Relaxed crystal structures

Au2CdIn2 (P63/mmc), relaxed in r2SCAN:
{"group": "P6_3/mmc", "cell": {"a": 4.588, "c": 12.681}, "sites": [["Au", "4f", "1/3", "2/3", 0.1409], ["Cd", "2b", 0, 0, 0.25], ["In", "4f", "1/3", "2/3", 0.5813]]}

Li2AuIn (F-43m), relaxed in r2SCAN:
{"group": "F-43m", "cell": {"a": 6.478}, "sites": [["In", "4a", 0, 0, 0], ["Au", "4c", 0.25, 0.25, 0.25], ["Li", "4b", 0.5, 0.5, 0.5], ["Li", "4d", 0.75, 0.75, 0.75]]}

Na2AuIn (F-43m), relaxed in r2SCAN:
{"group": "F-43m", "cell": {"a": 6.995}, "sites": [["In", "4a", 0, 0, 0], ["Au", "4c", 0.25, 0.25, 0.25], ["Na", "4b", 0.5, 0.5, 0.5], ["Na", "4d", 0.75, 0.75, 0.75]]}

NaLiAuIn (F-43m), relaxed in r2SCAN:
{"group": "F-43m", "cell": {"a": 6.751}, "sites": [["In", "4a", 0, 0, 0], ["Au", "4c", 0.25, 0.25, 0.25], ["Na", "4b", 0.5, 0.5, 0.5], ["Li", "4d", 0.75, 0.75, 0.75]]}

NaLi3Au2In2 (P-4m2), relaxed in r2SCAN:
{"group": "P-4m2", "cell": {"a": 4.683, "c": 6.607}, "sites": [["In", "1a", 0, 0, 0], ["In", "1c", 0.5, 0.5, 0.5], ["Au", "2g", 0, 0.5, 0.235], ["Na", "1d", 0, 0, 0.5], ["Li", "1b", 0.5, 0.5, 0], ["Li", "2g", 0, 0.5, 0.7665]]}

NaLi3Au2In2 (P-4m2), relaxed in PBEsol:
{"group": "P-4m2", "cell": {"a": 4.655, "c": 6.566}, "sites": [["In", "1a", 0, 0, 0], ["In", "1c", 0.5, 0.5, 0.5], ["Au", "2g", 0, 0.5, 0.2345], ["Na", "1d", 0, 0, 0.5], ["Li", "1b", 0.5, 0.5, 0], ["Li", "2g", 0, 0.5, 0.7663]]}

Na2Li4Au3In3 (I-4m2), relaxed in r2SCAN:
{"group": "I-4m2", "cell": {"a": 4.713, "c": 19.994}, "sites": [["In", "2a", 0, 0, 0], ["In", "4e", 0, 0, 0.3378], ["Au", "4f", 0, 0.5, 0.0769], ["Au", "2d", 0, 0.5, 0.75], ["Na", "4e", 0, 0, 0.1653], ["Li", "2b", 0, 0, 0.5], ["Li", "2c", 0, 0.5, 0.25], ["Li", "4f", 0, 0.5, 0.9239]]}

LiMgAuIn (F-43m), relaxed in PBEsol:
{"group": "F-43m", "cell": {"a": 6.55}, "sites": [["In", "4a", 0, 0, 0], ["Au", "4c", 0.25, 0.25, 0.25], ["Mg", "4b", 0.5, 0.5, 0.5], ["Li", "4d", 0.75, 0.75, 0.75]]}

Li3MgAu2In2 (P-4m2), relaxed in r2SCAN:
{"group": "P-4m2", "cell": {"a": 4.649, "c": 6.456}, "sites": [["In", "1a", 0, 0, 0], ["In", "1c", 0.5, 0.5, 0.5], ["Au", "2g", 0, 0.5, 0.2506], ["Mg", "1d", 0, 0, 0.5], ["Li", "1b", 0.5, 0.5, 0], ["Li", "2g", 0, 0.5, 0.7666]]}

LiMgAuIn (F-43m), relaxed in r2SCAN:
{"group": "F-43m", "cell": {"a": 6.58}, "sites": [["In", "4a", 0, 0, 0], ["Au", "4c", 0.25, 0.25, 0.25], ["Mg", "4b", 0.5, 0.5, 0.5], ["Li", "4d", 0.75, 0.75, 0.75]]}
